Monoclinic La2YCuO6 from first principles

La2YCuO6 was derived from La3CuO6 (P-1; itself a constructed crystal) by replacing 33.3% of the La by Y in an ordered pattern.

We optimised the atoms and lattice with plane-wave r2SCAN in our DFT code, keeping the symmetry. We then ran the hybrid HSE06 (VASP) on the result. For comparison we relaxed it with PBEsol (our DFT code).

Computing times, on virtual CPUs of a shared AMD EPYC server
Method | k-points | One run
r2SCAN (our DFT code) | 7×5×4 | 47 s on 1 CPU
PBEsol (our DFT code) | 7×5×4 | 33 s on 1 CPU
MS-PBEl (VASP) | 7×5×4 | not given
r2SCAN+D3(BJ) (our DFT code) | 7×5×4 | 1.8 min on 1 CPU
HSE06 (VASP) | 4×3×2 | not given
DD-r2SCANH (our DFT code) | 4×3×2 | 58 s on 1 CPU
One run is the wall time to compute the 10-atom cell from scratch, at fixed geometry with those k-points, plus any analysis of its bands, orbitals and charges, which differs between methods. One run of DD-r2SCANH (our DFT code) leaves out the run for its permittivity.

A machine-learned potential finds that this structure, once disturbed, distorts and gains at least 22 meV per atom.

Property | Method and value
Band gap (eV) | r2SCAN gives 1.06, HSE06 gives 2.23, PBEsol gives 0.74
Formation energy (eV/atom) | r2SCAN gives −2.966, PBEsol gives −2.773
Volume per atom (Å³) | r2SCAN gives 14.14, PBEsol gives 13.81
Mean static permittivity | r2SCAN gives 23.3
Harmonic-mean electron mass (m_e) | r2SCAN gives 1.997

In r2SCAN the gap is indirect; the valence edge is mainly O p; the conduction edge is mainly O p and Cu d.

At 0 K, r2SCAN finds it unstable, with imaginary vibration at the zone centre (down to 52i cm⁻¹).

The crystal is monoclinic (P2/m). Its primitive cell in JSON:
{"lattice_angstrom": [[3.8618, 0.0032, 0.0066], [-0.0047, 5.5446, 0.0783], [-1.5113, -0.0945, 6.5983]], "species": ["O", "O", "O", "O", "O", "O", "Cu", "Y", "La", "La"], "fractional": [[0.1239, 0.7683, 0.3341], [0.8761, 0.2317, 0.6659], [0.1239, 0.2317, 0.3341], [0.8761, 0.7683, 0.6659], [0.5, 0.756, 0.0], [0.5, 0.244, 0.0], [0.0, 0.0, 0.5], [0.0, 0.0, 0.0], [0.393, 0.5, 0.7236], [0.607, 0.5, 0.2764]]}